Relaxed surfaces of Zn7Mg12Al2 (P-3)

Miller indices refer to the conventional cell with roughly a = 5.2 Å, c = 16.3 Å. A slab's termination, or an adsorbate's site, needn't be the most stable one. Unless it was free, the lattice is the bulk crystal's, which may come from another functional.

A (0001) slab with Cl added as an adsorbate (Al2ClMg12Zn7), relaxed in r2SCAN with the first 15 atoms held:
22
Lattice="5.2918 0 0 -2.6459 4.5828 0 0 0 27.8154" pbc="T T F"
Mg 3.549 0.039 5.844
Mg 0.905 1.49 5.844
Mg 3.484 3.054 5.844
Al 0 0 8.321
Mg 0 3.055 8.253
Mg 2.646 1.528 8.916
Zn 0.02 1.544 10.589
Zn -1.319 3.794 10.589
Zn 1.299 3.828 10.589
Mg 2.646 1.528 12.112
Zn 0 0 12.658
Mg 0 3.055 13.203
Zn 1.347 0.755 14.726
Zn 3.965 0.789 14.726
Zn 2.626 3.039 14.726
Mg 0 3.055 16.311
Al 0 0 17.015
Mg 2.646 1.528 17.04
Mg -0.824 1.561 19.393
Mg 1.706 3.088 19.393
Mg -0.882 4.516 19.393
Cl 0 0 21.218

A (0001) slab with Cl added as an adsorbate (Al2ClMg12Zn7), relaxed in r2SCAN with the first 15 atoms held:
22
Lattice="5.2918 0 0 -2.6459 4.5828 0 0 0 27.8154" pbc="T T F"
Mg 3.549 0.039 5.844
Mg 0.905 1.49 5.844
Mg 3.484 3.054 5.844
Al 0 0 8.321
Mg 0 3.055 8.253
Mg 2.646 1.528 8.916
Zn 0.02 1.544 10.589
Zn -1.319 3.794 10.589
Zn 1.299 3.828 10.589
Mg 2.646 1.528 12.112
Zn 0 0 12.658
Mg 0 3.055 13.203
Zn 1.347 0.755 14.726
Zn 3.965 0.789 14.726
Zn 2.626 3.039 14.726
Mg 0.018 3.059 16.36
Mg 2.666 1.527 17.041
Al 2.636 4.565 17.007
Mg -0.651 1.559 19.35
Mg -0.695 4.509 19.404
Mg 1.928 3.058 19.469
Cl 3.831 0.066 21.238

A (0001) slab with OH added as an adsorbate (Al2HMg12OZn7), relaxed in r2SCAN with the first 15 atoms held:
23
Lattice="5.2918 0 0 -2.6459 4.5828 0 0 0 27.8154" pbc="T T F"
Mg 3.549 0.039 5.844
Mg 0.905 1.49 5.844
Mg 3.484 3.054 5.844
Al 0 0 8.321
Mg 0 3.055 8.253
Mg 2.646 1.528 8.916
Zn 0.02 1.544 10.589
Zn -1.319 3.794 10.589
Zn 1.299 3.828 10.589
Mg 2.646 1.528 12.112
Zn 0 0 12.658
Mg 0 3.055 13.203
Zn 1.347 0.755 14.726
Zn 3.965 0.789 14.726
Zn 2.626 3.039 14.726
Mg -0.001 3.055 16.339
Al 5.291 0 16.994
Mg 2.645 1.527 17.069
Mg -0.815 1.537 19.434
Mg 1.7 3.116 19.426
Mg -0.925 4.505 19.432
O 2.632 4.578 20.511
H 2.632 4.574 21.473

A (0001) slab with OH added as an adsorbate (Al2HMg12OZn7), relaxed in r2SCAN with the first 15 atoms held:
23
Lattice="5.2918 0 0 -2.6459 4.5828 0 0 0 27.8154" pbc="T T F"
Mg 3.549 0.039 5.844
Mg 0.905 1.49 5.844
Mg 3.484 3.054 5.844
Al 0 0 8.321
Mg 0 3.055 8.253
Mg 2.646 1.528 8.916
Zn 0.02 1.544 10.589
Zn -1.319 3.794 10.589
Zn 1.299 3.828 10.589
Mg 2.646 1.528 12.112
Zn 0 0 12.658
Mg 0 3.055 13.203
Zn 1.347 0.755 14.726
Zn 3.965 0.789 14.726
Zn 2.626 3.039 14.726
Mg 0.012 3.064 16.403
Mg 2.657 1.534 17.04
Al 2.631 4.571 17.006
Mg -0.72 1.514 19.411
Mg -0.728 4.503 19.425
Mg 1.87 3.063 19.463
O 3.687 0.022 20.487
H 3.671 0.032 21.448
